Relaxed structures: amorphous SiO2/HfO2 with an oxide layer of 50% Tb and 50% Tl

Each slab has the added oxide between SiO2 below and HfO2 above. Learned potentials melted, quenched and relaxed it. DFT then relaxed only its middle, for up to 12 steps.

A slab (Hf24O104Si24Tb4Tl4), relaxed in r2SCAN:
160
Lattice="10.5 0 0 0 10.5 0 0 0 29" pbc="T T F"
O 5.884 4.93 5.094
O 6.747 2.186 5.18
O 7.482 9.965 5.246
O 4.007 6.961 5.378
O 6.456 7.503 5.392
O 4.28 2.982 5.543
O 2.08 8.963 5.586
O 2.395 1.121 5.662
Si 5.82 3.424 5.749
O 1.711 3.65 5.746
O 1.597 6.34 5.715
Si 5.43 6.338 5.821
Si 7.099 0.85 6.046
Si 2.645 7.499 6.068
O 8.898 7.745 6.104
Si 7.484 8.54 6.058
Si 2.865 2.581 6.183
O 9.919 5.189 6.165
Si 1.023 4.974 6.357
Si 1.762 10.338 6.417
O 0.201 0.15 6.746
O 5.765 0.5 6.946
Si 9.241 6.435 6.995
O 8.332 1.097 7.066
O 6.34 3.605 7.29
O 5.428 6.012 7.436
O 7.07 8.876 7.606
O 7.943 5.783 7.686
O 2.886 7.628 7.672
O 3.097 2.569 7.782
Si 9.657 0.679 7.876
O 2.472 10.2 7.86
O 1.308 4.886 7.959
Si 6.574 5.019 8.073
O 10.321 6.966 8.116
Si 6.027 9.979 8.196
Si 3.154 8.936 8.594
O 10.076 2.051 8.671
O 4.735 9.194 8.724
Si 0.463 5.772 9.032
O 9.252 10.089 8.988
Si 3.362 2.265 9.325
O 6.426 0.464 9.433
O 6.467 5.113 9.672
O 4.846 2.86 9.785
O 9.831 4.905 9.796
O 3.825 0.793 9.972
O 1.963 2.631 10.022
Si 0.458 2.033 10.084
O 2.683 8.572 10.104
O 1.349 6.354 10.188
Si 5.365 1.359 10.288
O 0.477 0.494 10.62
Si 9.515 10.196 10.601
Si 2.321 7.276 11.053
Si 7.003 5.235 11.21
O 3.636 6.312 11.248
O 9.565 8.779 11.237
O 10.319 2.849 11.304
Si 9.601 4.291 11.303
O 8.453 0.676 11.365
O 8.015 3.989 11.429
Tl 6.02 8.366 11.52
O 7.723 6.592 11.679
O 5.912 1.343 11.794
O 5.731 4.914 12.204
O 1.584 7.727 12.393
O 10.209 5.15 12.503
Si 4.198 5.469 12.525
Tl 2.507 10.295 12.488
Si 7.356 0.846 12.561
Tb 9.864 7.312 12.693
O 3.541 4.117 13.054
O 7.137 9.894 13.256
O 7.502 2.004 13.637
O 4.296 6.665 13.631
Tl 1.298 3.615 13.901
Tb 5.587 2.985 13.994
O 4.347 1.26 14.287
O 9.51 8.232 14.69
O 1.469 0.214 14.95
Si 4.727 6.548 15.201
Tb 7.486 8.992 15.188
O 5.148 4.97 15.41
O 5.973 7.512 15.445
Hf 3.086 1.064 15.715
O 3.412 6.796 16.15
Tb 0.294 9.393 16.107
O 3.272 2.919 16.356
O 6.446 2.863 16.398
O 8.799 10.027 16.662
O 3.85 10.254 16.936
Hf 4.828 3.832 17.064
Tl 8.375 6.336 17.323
O 1.373 0.586 17.93
O 1.287 5.169 17.893
Hf 2.693 6.519 17.971
O 1.354 8.255 17.96
Hf 7.736 2.93 18.106
O 6.672 1.093 18.235
O 6.658 4.673 18.165
O 6.879 8.548 18.173
O 9.31 4.09 18.388
O 4.174 5.291 18.499
Hf 2.865 9.741 18.539
Hf 8.076 10.158 18.521
O 9.133 1.52 18.796
O 3.868 7.945 18.916
O 4.625 2.883 19.041
Hf 0.294 4.785 19.515
Hf 0.406 1.106 19.605
O 9.616 6.556 19.568
O 9.686 9.672 19.587
Hf 5.658 8.376 19.709
Hf 5.525 1.313 19.819
Hf 5.595 4.725 19.81
Hf 0.317 8.035 19.834
O 4.354 10.238 19.782
O 1.137 2.946 20.119
O 6.905 3.025 20.204
O 1.689 6.482 20.197
O 6.398 6.537 20.242
O 1.636 9.951 20.27
O 6.87 10.035 20.311
O 5.618 1.25 21.896
O 0.366 1.252 21.894
O 0.363 4.74 21.904
O 5.614 4.739 21.898
O 0.365 8.238 21.893
O 5.616 8.24 21.891
O 2.891 1.243 22.084
O 8.141 1.246 22.092
O 2.888 4.739 22.098
O 8.139 4.743 22.101
O 2.887 8.236 22.082
O 8.138 8.244 22.089
Hf 1.771 2.99 22.384
Hf 7.023 2.993 22.386
Hf 1.771 6.487 22.383
Hf 7.023 6.492 22.38
Hf 1.775 9.99 22.371
Hf 7.026 9.994 22.379
Hf 4.357 1.239 23.475
Hf 9.611 1.244 23.478
Hf 4.358 4.737 23.48
Hf 9.607 4.742 23.487
Hf 4.356 8.237 23.47
Hf 9.607 8.243 23.476
O 5.647 6.491 23.847
O 0.399 9.994 23.838
O 5.647 9.991 23.843
O 0.399 2.989 23.857
O 3.208 2.985 23.91
O 5.647 2.991 23.855
O 8.459 2.992 23.914
O 0.398 6.494 23.855
O 3.209 6.492 23.906
O 8.457 6.498 23.908
O 3.208 9.987 23.896
O 8.46 9.993 23.907

A slab (Hf24O104Si24Tb4Tl4), relaxed in r2SCAN:
160
Lattice="10.5 0 0 0 10.5 0 0 0 29" pbc="T T F"
O 0.84 8.941 5.135
O 9.098 7.178 5.378
O 3.725 9.862 5.398
O 5.346 7.885 5.454
O 8.989 4.465 5.64
O 6.382 10.398 5.589
O 1.665 0.791 5.702
O 8.192 1.866 5.795
O 4.191 5.452 5.83
Si 2.143 9.735 5.839
O 2.261 3.598 5.866
O 6.791 5.821 5.855
Si 9.937 8.491 5.914
Si 5.168 9.394 6.022
O 8.937 9.77 6.004
Si 8.383 5.905 6.124
Si 7.77 0.373 6.303
Si 5.375 6.476 6.253
Si 1.586 2.216 6.464
Si 9.028 3.075 6.492
O 0.037 2.566 6.67
Si 2.922 4.879 6.658
O 1.899 6.135 6.897
O 2.336 8.826 7.2
O 10.449 7.977 7.369
O 8.534 5.994 7.749
Si 1.474 7.513 7.677
O 5.347 9.317 7.651
O 5.153 6.781 7.85
O 7.542 0.557 7.898
O 2.355 1.893 7.851
O 8.458 3.424 7.989
O 3.437 4.273 8.089
Si 5.214 8.133 8.765
Si 2.932 2.97 8.904
Si 8.52 4.809 8.86
O 1.772 7.196 9.233
Si 7.662 9.939 9.168
O 6.764 8.467 9.344
O 9.267 9.605 9.278
O 3.98 8.454 9.727
O 1.568 3.255 9.772
O 7.233 5.025 9.9
O 4.013 2.385 9.967
O 9.567 5.126 10.091
Si 2.441 8.253 10.269
O 1.363 9.471 10.278
O 10.434 1.148 10.436
Si 10.305 10.006 10.508
O 7.205 0.08 10.56
Tl 6.647 2.378 10.686
Si 0.939 2.309 10.932
Si 8.284 5.406 11.155
Si 3.647 2.313 11.604
O 2.195 1.567 11.68
O 2.695 7.724 11.774
O 8.06 6.764 11.935
O 9.678 9.434 11.856
O 0.249 3.315 11.984
O 3.353 3.886 11.969
Tb 7.375 8.989 12.084
O 8.275 4.155 12.254
O 4.752 1.627 12.507
O 5.341 8.276 12.534
Si 3.914 7.688 12.925
Si 9.511 3.394 13.003
O 4.183 6.066 13.178
O 9.244 1.864 13.431
Si 3.393 4.658 13.38
Tl 0.421 8.008 13.566
O 7.329 10.467 13.735
O 1.93 5.029 14.019
O 9.88 4.366 14.242
O 3.219 8.341 14.22
Tl 6.647 5.814 14.309
O 4.18 3.74 14.446
Si 8.312 0.993 14.494
Tl 1.505 1.233 14.661
Tb 5.389 1.469 14.724
Si 0.697 4.787 15.087
O 7.368 2.103 15.18
O 9.336 0.185 15.487
O 0.484 6.163 15.886
O 1.177 3.56 16.042
Tb 3.418 8.69 16.337
O 5.161 10.232 16.271
O 1.506 9.946 16.377
Tb 3.499 4.17 16.547
O 5.068 2.669 16.591
O 4.569 6.444 16.706
Hf 10.242 10.067 17.15
O 9.564 8.16 17.538
O 2.418 2.069 17.806
O 10.123 1.463 17.907
O 9.846 4.73 17.936
Hf 0.339 6.56 17.895
O 1.965 7.816 17.88
O 7.335 1.275 17.997
O 7.103 4.814 17.998
O 1.931 4.969 18.077
O 6.72 8.255 18.094
Hf 6.117 2.955 18.219
Hf 0.659 3.159 18.216
Hf 5.897 10.218 18.16
Hf 5.765 6.385 18.305
O 4.613 4.356 18.647
O 4.079 9.466 18.588
O 4.952 1.42 19.103
O 9.535 9.974 19.287
Hf 8.351 8.294 19.447
Hf 3.026 1.276 19.482
Hf 8.662 1.307 19.561
Hf 8.531 4.814 19.55
O 9.569 6.63 19.588
O 4.252 6.772 19.584
Hf 2.818 8.304 19.612
Hf 3.059 5.058 19.703
O 9.739 3.074 19.809
O 2.043 3.106 20.045
O 7.181 3.076 20.037
O 7.083 6.505 20.041
O 1.945 10.131 20.045
O 7.085 10.054 20.021
O 1.729 6.577 20.13
O 3.055 1.329 21.718
O 8.304 1.34 21.71
O 3.057 4.835 21.717
O 8.307 4.826 21.71
O 3.054 8.331 21.718
O 8.302 8.328 21.709
O 0.53 1.333 21.904
O 5.778 1.333 21.905
O 0.533 4.834 21.909
O 5.781 4.832 21.903
O 0.527 8.333 21.904
O 5.776 8.333 21.905
Hf 1.65 3.082 22.2
Hf 6.901 3.082 22.195
Hf 1.649 6.583 22.202
Hf 6.896 6.582 22.192
Hf 1.647 10.082 22.2
Hf 6.893 10.083 22.193
Hf 4.315 1.33 23.3
Hf 9.562 1.332 23.294
Hf 4.317 4.83 23.298
Hf 9.562 4.83 23.296
Hf 4.312 8.331 23.301
Hf 9.56 8.331 23.293
O 0.215 3.08 23.724
O 3.026 3.084 23.67
O 5.468 3.081 23.723
O 8.273 3.084 23.671
O 0.212 6.583 23.726
O 3.024 6.584 23.674
O 5.466 6.581 23.721
O 8.272 6.579 23.662
O 0.21 10.082 23.722
O 3.021 10.081 23.672
O 5.463 10.082 23.725
O 8.27 10.084 23.658

A slab (Hf24O104Si24Tb4Tl4), relaxed in r2SCAN:
160
Lattice="10.5 0 0 0 10.5 0 0 0 29" pbc="T T F"
O 9.739 0.756 5.137
O 1.187 9.284 5.267
O 8.251 6.157 5.549
O 9.006 8.667 5.465
O 8.738 3.546 5.564
Si 10.173 9.781 5.723
O 2.245 6.961 5.924
O 3.973 8.956 5.866
O 6.047 0.08 5.982
Si 9.345 2.083 6.048
O 5.645 2.652 6.074
O 3.972 4.904 6.073
O 6.487 8.022 6.135
Si 2.411 8.58 6.139
Si 8.047 7.609 6.262
Si 8.325 4.835 6.486
Si 5.438 9.182 6.542
O 3.032 2.526 6.592
O 0.265 2.458 6.714
Si 4.377 3.445 6.705
Si 6.451 1.424 6.786
O 8.058 1.578 6.908
Si 2.793 5.747 6.852
Si 1.647 2.975 7.346
O 1.712 4.614 7.324
O 6.914 4.845 7.332
O 10.213 9.863 7.344
O 9.506 5.06 7.598
O 2.159 9.079 7.675
O 8.411 7.379 7.871
O 3.34 6.514 8.165
O 5.422 9.258 8.185
O 5.941 1.275 8.319
O 4.755 3.789 8.266
O 0.404 7.352 8.268
Si 0.667 8.96 8.288
Si 9.608 6.411 8.497
Si 6.05 4.673 8.713
O 1.731 2.239 8.775
Si 5.798 10.456 9.297
O 7.119 3.806 9.546
O 5.453 5.968 9.535
Si 3.992 6.743 9.591
O 0.427 9.748 9.604
O 9.62 5.865 10.039
O 3.986 8.324 10.078
O 7.127 9.935 10.149
Si 1.637 2.465 10.396
O 4.841 0.627 10.491
O 0.544 3.632 10.742
O 2.955 6.371 10.841
O 3.178 2.759 10.879
Si 7.367 3.106 10.973
O 8.009 1.628 11.063
Si 0.622 10.065 11.136
O 1.225 1.084 11.21
Si 9.94 4.775 11.262
Si 8.018 0.042 11.41
Si 4.515 1.98 11.41
Si 3.002 7.965 11.397
O 5.827 2.994 11.536
O 1.625 8.83 11.549
O 8.489 4.05 11.658
O 9.571 10.076 11.663
O 10.399 5.452 12.626
Tl 5.619 6.221 12.709
O 3.908 8.062 12.695
O 7.286 10.201 12.843
O 4.293 1.539 12.937
Tb 4.589 9.981 13.666
O 2.356 10.19 13.711
O 8.759 8.092 13.792
O 3.632 5.181 13.984
Si 7.685 9.192 14.173
Tl 2.013 1.94 14.335
O 6.216 8.424 14.311
Tb 9.88 6.435 14.47
O 1.177 7.788 14.552
Tl 5.196 3.402 14.702
Si 1.942 9.193 14.914
Hf 2.757 6.379 15.162
O 3.376 8.406 15.306
Tl 9.424 2.759 15.54
O 7.94 10.012 15.531
O 4.807 0.003 15.804
O 8.468 5.409 15.893
O 1.286 10.169 16.002
O 1.165 5.576 16.1
Tb 5.378 8.22 16.274
O 4.242 6.278 16.539
O 10.049 1.382 17.639
O 2.856 1.587 17.637
Tb 8.19 0.039 17.704
Hf 4.639 0.502 17.733
O 6.421 1.504 17.675
O 9.884 3.946 17.793
O 6.353 4.105 17.82
Hf 8.131 5.221 17.798
O 10.117 9.277 17.895
O 6.136 9.392 17.935
O 3.114 9.477 17.946
Hf 1.209 0.185 17.968
O 2.921 4.398 18.061
Hf 0.967 5.261 18.109
O 6.673 6.707 18.08
Hf 4.784 5.318 18.257
O 9.607 6.4 18.546
O 1.516 7 18.966
Hf 9.884 2.622 19.399
Hf 6.489 2.668 19.378
Hf 2.897 2.775 19.389
O 4.516 6.937 19.398
Hf 10.116 8.107 19.415
O 4.636 1.68 19.509
Hf 6.291 8.159 19.494
Hf 2.992 8.285 19.501
O 8.198 1.512 19.569
O 1.196 1.599 19.588
O 8.146 4.111 19.807
O 8.191 8.95 19.766
O 1.087 4.141 19.874
O 4.733 4.152 19.938
O 1.234 9.412 19.905
O 4.726 9.397 20.01
O 2.945 2.934 21.571
O 6.433 2.931 21.574
O 9.92 2.933 21.568
O 2.954 8.185 21.564
O 6.444 8.182 21.569
O 9.935 8.184 21.566
O 2.94 0.213 21.757
O 6.438 0.213 21.766
O 9.935 0.211 21.759
O 2.942 5.46 21.767
O 6.438 5.462 21.772
O 9.937 5.459 21.766
Hf 1.189 9.602 22.044
Hf 4.691 9.598 22.048
Hf 8.186 9.597 22.05
Hf 4.69 4.347 22.06
Hf 8.184 4.347 22.057
Hf 1.187 4.353 22.051
Hf 2.937 1.683 23.152
Hf 6.434 1.684 23.159
Hf 9.932 1.684 23.151
Hf 2.945 6.938 23.152
Hf 6.443 6.938 23.159
Hf 9.941 6.936 23.152
O 1.179 2.983 23.518
O 4.684 2.981 23.537
O 8.178 2.981 23.535
O 1.196 8.236 23.515
O 4.695 8.235 23.527
O 8.191 8.233 23.529
O 1.185 0.543 23.569
O 4.682 0.538 23.575
O 8.187 0.538 23.577
O 1.191 5.796 23.575
O 4.69 5.792 23.583
O 8.194 5.791 23.581

A slab (Hf24O104Si24Tb4Tl4), relaxed in r2SCAN:
160
Lattice="10.5 0 0 0 10.5 0 0 0 29" pbc="T T F"
O 8.508 2.124 5.234
O 8 7.351 5.245
O 0.157 7.94 5.202
O 2.84 7.321 5.284
O 0.565 1.267 5.389
O 5.411 6.386 5.449
O 2.162 9.77 5.398
O 5.884 2.443 5.474
O 3.276 1.653 5.605
O 7.429 4.682 5.602
O 9.048 9.944 5.6
Si 1.643 8.293 5.781
Si 9.534 1 5.867
Si 7.337 3.072 5.908
Si 6.974 6.236 5.921
Si 9.2 8.319 5.851
Si 1.981 0.748 6.014
Si 3.934 6.487 6.143
Si 4.66 1.943 6.423
O 3.195 5.057 6.369
O 4.979 0.571 7.239
O 1.437 8.235 7.378
O 9.583 1.3 7.471
O 7.467 2.858 7.516
O 4.41 3.12 7.513
O 7.012 6.582 7.522
O 9.196 7.953 7.454
O 4.149 7.168 7.585
O 1.915 0.639 7.659
Si 3.121 4.091 7.656
O 1.792 3.168 7.788
O 7.395 0.229 8.086
Si 8.22 1.629 8.274
Si 5.835 0.018 8.492
Si 8.152 7.243 8.482
O 5.73 8.915 8.545
Si 1.863 1.843 8.751
Si 4.586 7.859 8.929
Si 1.674 8.386 8.973
O 3.511 4.845 9.077
O 0.875 9.719 9.341
O 3.235 8.627 9.377
O 3.272 2.037 9.501
O 6.128 4.286 9.581
O 8.387 5.747 9.647
O 8.324 2.548 9.653
O 7.991 8.091 9.825
O 5.305 0.506 9.921
O 5.115 6.739 9.918
O 0.849 1.538 10.029
Si 7.634 4.032 10.118
Si 4.798 5.133 10.123
O 1.085 7.368 10.105
Si 3.996 1.16 10.62
Si 1.212 0.042 10.676
Si 8.181 6.925 11.025
O 2.786 0.18 11.173
Si 0.59 7.844 11.64
O 7.833 4.051 11.675
O 4.58 4.889 11.674
O 9.584 7.262 11.73
O 4.58 2.064 11.774
O 0.555 9.57 11.81
O 7 6.628 11.976
Tl 2.311 4.403 12.479
O 1.509 7.32 12.809
Tl 9.435 2.449 12.913
Tl 4.625 8.557 12.965
O 6.504 0.899 13.222
Si 5.093 1.718 13.275
Tb 6.506 4.822 13.354
O 4.071 0.731 14.002
O 5.117 3.098 14.105
Tb 2.045 0.113 14.58
O 1.632 2.293 14.568
Si 7.089 0.264 14.665
O 8.653 0.683 14.651
O 8.048 3.822 14.685
O 7.12 6.269 14.836
O 6.543 9.249 14.868
O 3.191 8.627 15.034
Tb 1.314 7.132 15.08
O 1.967 4.915 15.218
O 9.892 6.454 15.461
Si 1.315 3.449 15.657
O 4.592 6.164 15.786
O 6.544 1.236 15.898
Hf 6.058 7.527 15.935
O 0.83 9.441 15.942
O 10.256 3.488 16.044
Tb 4.449 2.024 16.102
Hf 8.495 2.271 16.144
Hf 8.489 5.407 16.17
O 3.146 0.369 16.531
O 2.355 3.19 16.934
Hf 3.346 5.144 17.015
O 2.335 7.001 17.13
Hf 3.14 8.961 17.056
O 7.364 6.971 17.28
O 4.869 3.658 17.417
O 7.871 3.671 17.427
O 9.241 1.109 17.464
O 5.001 8.368 17.633
Hf 0.196 10.229 17.707
O 9.315 5.626 18.23
O 9.179 9.029 18.195
O 1.249 1.231 18.495
O 1.668 8.968 18.462
O 1.795 5.062 18.605
O 4.305 5.681 18.744
Hf 8.624 7.388 19.01
Hf 1.644 3.028 19.092
Hf 1.73 7.021 19.234
Tl 7.307 0.25 19.272
Hf 8.521 4.136 19.346
Hf 5.289 3.986 19.377
Hf 5.323 7.248 19.373
O 6.793 5.542 19.551
O 3.535 2.985 19.848
O 10.26 3.197 19.82
O 6.931 2.904 19.856
O 10.441 7.438 19.928
O 3.477 7.801 19.926
O 6.99 8.194 19.897
O 1.681 4.267 21.537
O 5.178 4.274 21.534
O 8.68 4.268 21.532
O 1.682 9.515 21.536
O 5.18 9.522 21.532
O 8.677 9.518 21.533
O 1.679 1.738 21.728
O 5.179 1.746 21.726
O 8.68 1.741 21.728
O 1.679 6.988 21.73
O 5.179 6.995 21.733
O 8.68 6.99 21.723
Hf 3.428 2.858 22.018
Hf 6.93 2.859 22.015
Hf 10.431 2.855 22.018
Hf 3.428 8.107 22.02
Hf 6.93 8.109 22.016
Hf 10.43 8.104 22.015
Hf 1.679 0.269 23.12
Hf 5.179 0.272 23.116
Hf 8.678 0.27 23.118
Hf 1.679 5.518 23.121
Hf 5.179 5.522 23.121
Hf 8.679 5.521 23.115
O 3.428 1.418 23.544
O 6.928 1.419 23.541
O 10.429 1.416 23.547
O 3.43 4.226 23.492
O 6.93 4.227 23.489
O 10.429 4.225 23.489
O 3.427 6.668 23.548
O 6.932 6.669 23.543
O 10.426 6.667 23.544
O 3.43 9.476 23.493
O 6.929 9.477 23.491
O 10.428 9.474 23.486

A slab (Hf24O104Si24Tb4Tl4), relaxed in r2SCAN:
160
Lattice="10.5 0 0 0 10.5 0 0 0 29" pbc="T T F"
O 2.934 7.616 5.055
O 2.021 5.082 5.208
O 2.283 10.496 5.423
O 10.009 3.853 5.574
O 4.697 5.555 5.613
Si 3.159 6.142 5.739
O 1.854 2.555 5.828
O 7.084 4.106 5.829
Si 2.674 8.983 5.937
Si 1.091 3.98 6.007
O 6.705 0.15 6.187
Si 2.622 1.268 6.407
O 4.266 1.364 6.395
Si 8.585 3.684 6.42
O 9.384 10.019 6.384
Si 6.032 5.204 6.503
O 4.204 9.258 6.514
Si 5.177 0.056 6.794
O 8.49 2.088 6.764
O 6.965 6.523 6.756
O 1.292 8.655 6.768
Si 8.154 0.487 6.915
O 9.471 7.399 6.987
Si 10.236 8.835 7.18
O 2.877 6.383 7.326
O 1.141 4.42 7.573
O 8.774 4.814 7.601
Si 8.352 6.4 7.619
O 2.164 1.002 7.967
O 5.543 4.683 7.977
Si 2.068 5.465 8.389
O 5.476 10.496 8.357
O 8.065 0.122 8.493
O 10.206 9.215 8.76
O 3.162 4.415 9.034
O 7.932 6.622 9.143
Si 4.736 4.054 9.151
O 5.264 2.525 9.275
O 1.264 6.407 9.389
Si 9.009 9.934 9.59
Si 5.23 0.943 9.666
Si 2.203 0.953 9.744
O 3.739 0.736 10.172
O 5.353 4.932 10.341
O 8.207 8.796 10.395
O 1.664 2.328 10.514
O 1.594 10.131 10.51
Si 8.236 7.203 10.598
O 9.405 0.564 10.671
O 6.249 0.658 10.919
Si 0.737 6.401 10.931
O 9.656 6.654 11.077
Tl 8.005 3.291 11.244
O 0.879 4.848 11.395
O 3.251 4.122 11.711
O 7.188 6.7 11.721
O 1.439 7.655 11.677
Si 1.761 3.474 11.757
Si 4.65 4.849 11.765
O 5.69 8.797 11.829
Si 1.568 9.306 11.976
O 4.555 6.414 12.245
Si 9.383 0.311 12.307
Si 6.403 10.186 12.258
Si 5.926 7.354 12.52
O 5.631 3.887 12.574
O 0.143 9.846 12.633
O 7.992 9.973 12.666
O 2.774 9.425 13.014
O 9.105 1.689 13.072
O 1.409 3.053 13.24
O 5.843 0.251 13.648
Tl 9.753 4.501 13.948
Si 5.244 3.464 14.127
O 5.958 7.374 14.098
O 4.2 2.255 14.279
Tb 3.643 6.805 14.459
O 6.771 3.226 14.586
O 4.463 4.763 14.745
Tb 3.81 0.007 14.784
Tb 7.616 1.246 14.81
O 1.808 5.658 14.984
O 1.952 0.991 15.443
Tb 2.463 3.228 15.427
Tl 7.941 7.793 15.711
O 3.668 8.426 15.824
O 0.391 8.505 15.861
O 9.339 0.787 16.035
O 9.486 5.66 16.206
Hf 0.754 6.657 16.369
Hf 0.675 10.467 16.53
Tl 6.684 4.487 16.634
O 7.057 1.941 16.864
O 4.217 3.133 16.929
O 4.479 0.13 17.011
O 1.839 3.973 17.625
O 2.363 6.783 17.694
Hf 3.74 8.724 17.873
O 0.588 1.431 17.984
Hf 8.76 1.426 18.018
O 9.463 3.336 17.969
Hf 5.321 1.623 18.071
O 4.902 6.473 18.105
O 1.951 9.726 18.061
Hf 3.81 4.747 18.203
O 9.605 9.985 18.161
O 10.347 6.746 18.263
O 7.745 6.891 18.408
Hf 8.989 5.162 18.467
O 7.086 0.824 19.049
Hf 9.151 8.322 18.99
O 5.448 9.009 18.964
O 5.282 3.615 19.067
Hf 0.898 3.165 19.269
Hf 1.496 6.781 19.586
Hf 0.826 0.045 19.726
Hf 6.084 7.223 19.66
O 2.687 4.992 19.84
O 4.662 1.133 19.923
O 3.156 8.054 19.901
O 0.402 8.478 19.913
O 9.781 1.581 20.014
O 2.081 1.654 19.987
O 7.816 4.499 20.01
O 10.419 4.967 19.951
O 7.777 8.935 20.186
Hf 6.121 10.369 20.734
Hf 6.097 3.683 20.942
O 5.167 5.688 20.861
O 7.568 6.768 21.238
O 6.936 1.967 21.411
O 5.545 8.312 21.466
O 2.018 10.121 21.465
O 1.653 3.477 21.59
O 1.872 6.736 21.605
O 10.029 10.096 21.588
Hf 3.229 1.484 21.727
Hf 8.868 5.164 21.844
O 9.914 6.955 21.842
Hf 8.835 1.342 21.879
O 4.277 3.303 21.879
Hf 3.172 5.097 21.904
Hf 3.46 8.521 21.913
O 9.524 3.26 22.084
Hf 8.531 8.464 22.25
O 7.528 10.257 22.247
O 4.456 10.445 22.151
O 6.959 4.677 22.624
Hf 6.085 6.541 22.703
O 4.09 6.688 22.965
Hf 0.836 10.194 23.177
Hf 0.66 3.309 23.284
Hf 0.775 6.847 23.303
O 2.048 1.526 23.39
O 2.129 8.572 23.543
O 10.044 1.344 23.572
O 2.041 4.952 23.613
O 10.065 5.135 23.625
O 7.361 7.668 23.655
O 10.102 8.604 23.728

A slab (Hf24O104Si24Tb4Tl4), relaxed in r2SCAN:
160
Lattice="10.5 0 0 0 10.5 0 0 0 29" pbc="T T F"
O 0.076 7.246 5.065
O 2.615 6.814 5.241
O 3.907 4.44 5.646
O 7.717 6.801 5.595
O 5.443 2.107 5.732
O 1.752 9.341 5.707
O 6.523 4.466 5.783
Si 1.427 7.761 5.817
O 3.986 0.092 5.892
O 5.176 6.732 5.884
Si 9.23 7.217 5.995
Si 3.738 6.014 6.074
O 6.92 10.473 6.078
Si 5.208 3.607 6.209
O 9.103 8.836 6.18
Si 5.449 0.635 6.411
Si 6.545 5.991 6.351
Si 2.524 10.424 6.639
Si 8.323 10.082 6.848
O 1.488 1.186 6.865
O 9.539 5.99 7.039
O 9.348 0.839 7.05
O 10.342 3.313 7.079
O 1.266 7.563 7.434
Si 0.108 1.765 7.559
O 3.376 6.123 7.659
O 5.057 3.62 7.825
Si 10.142 4.735 7.859
O 5.37 0.556 8.031
O 6.45 5.825 8.001
O 2.964 9.984 8.158
O 7.96 9.428 8.275
Si 2.001 6.512 8.43
O 1.083 5.178 8.47
Si 5.653 4.68 8.889
Si 4.172 0.146 9.037
O 9.125 4.549 9.114
O 0.243 1.821 9.201
O 3.662 1.516 9.654
O 6.552 3.713 9.83
O 1.867 7.25 9.845
Si 8.536 9.406 9.798
O 4.756 5.592 9.918
O 10.107 8.872 10.061
O 8.309 0.467 10.205
O 4.566 9.724 10.301
O 3.29 3.742 10.666
Si 9.521 4.889 10.65
Si 0.518 7.646 10.7
Si 0.425 2.302 10.754
O 9.994 6.408 10.826
O 7.637 8.556 10.85
O 0.26 3.899 10.981
Si 3.352 2.188 11.075
Si 4.168 4.921 11.284
O 1.8 1.773 11.4
Si 6.871 3.749 11.406
O 8.231 4.63 11.616
Si 8.357 1.098 11.692
O 9.833 1.71 11.798
O 7.234 2.248 11.93
O 3.965 7.835 11.928
Si 4.402 9.384 11.89
O 5.569 4.486 12.109
O 1.254 7.834 12.146
O 4.365 2.008 12.261
O 3.086 5.635 12.251
Si 7.41 8.977 12.423
O 5.88 9.523 12.582
Si 2.683 7.174 12.685
O 8.247 10.368 12.743
O 3.454 10.153 12.917
O 7.834 7.793 13.391
Tl 1.339 0.472 13.789
Tb 4.818 1.066 14.176
Tl 5.38 6.302 14.301
O 2.662 7.217 14.27
O 6.549 2.251 15.021
Tl 8.669 3.781 15.035
O 3.224 1.998 15.44
Hf 8.136 7.791 15.44
O 10.004 8.356 15.541
O 6.51 8.964 15.463
O 7.647 5.917 15.737
Tb 1.5 7.778 16.029
O 2.092 9.884 16.225
O 4.969 0.461 16.417
Tl 10.012 0.261 16.554
O 5.27 4.27 16.621
Tb 3.087 3.86 16.676
Hf 6.18 2.354 16.901
O 1.688 5.625 16.993
Hf 3.041 0.683 17.316
Hf 5.991 9.445 17.3
O 7.282 0.614 17.645
O 1.692 2.367 17.61
O 7.733 8.049 17.564
O 7.866 3.238 17.747
Tb 6.44 5.806 17.666
O 5.031 7.561 17.779
O 4.386 2.334 18.034
O 1.031 7.813 18.216
O 4.075 9.845 18.571
Hf 1.392 5.837 18.921
O 8.304 5.793 18.928
O 1.313 0.237 18.987
O 3.07 4.641 19.076
O 0.108 4.256 19.27
Hf 1.014 2.335 19.453
Hf 8.287 3.93 19.541
O 6.208 4.344 19.515
Hf 8.11 7.774 19.538
O 6.558 9.428 19.51
O 9.296 9.585 19.494
Hf 7.779 0.533 19.557
Hf 4.556 8.233 19.627
Hf 4.489 3.372 19.731
Hf 0.716 8.978 19.724
O 9.489 1.906 20.015
O 2.75 7.301 20.09
O 6.384 1.833 20.173
O 2.84 2.09 20.235
O 6.234 7.065 20.162
O 10.016 7.199 20.204
O 1.046 3.205 21.796
O 4.537 3.205 21.796
O 8.043 3.201 21.794
O 8.043 8.447 21.775
O 1.049 8.453 21.777
O 4.532 8.453 21.778
O 1.047 0.677 21.979
O 4.543 0.678 21.979
O 8.045 0.673 21.973
O 1.045 5.923 21.989
O 4.545 5.924 21.989
O 8.044 5.918 21.98
Hf 2.795 1.796 22.276
Hf 6.295 1.791 22.271
Hf 9.796 1.79 22.272
Hf 2.794 7.041 22.268
Hf 6.295 7.035 22.263
Hf 9.794 7.034 22.263
Hf 1.044 4.454 23.383
Hf 4.544 4.454 23.383
Hf 8.044 4.452 23.379
Hf 1.046 9.701 23.364
Hf 4.543 9.702 23.364
Hf 8.045 9.699 23.359
O 6.295 3.155 23.749
O 2.793 8.408 23.742
O 6.293 8.406 23.729
O 9.796 8.403 23.731
O 6.297 0.346 23.791
O 9.793 0.344 23.789
O 2.795 0.351 23.796
O 2.793 3.158 23.759
O 9.794 3.154 23.751
O 2.794 5.603 23.802
O 6.298 5.6 23.802
O 9.791 5.599 23.801
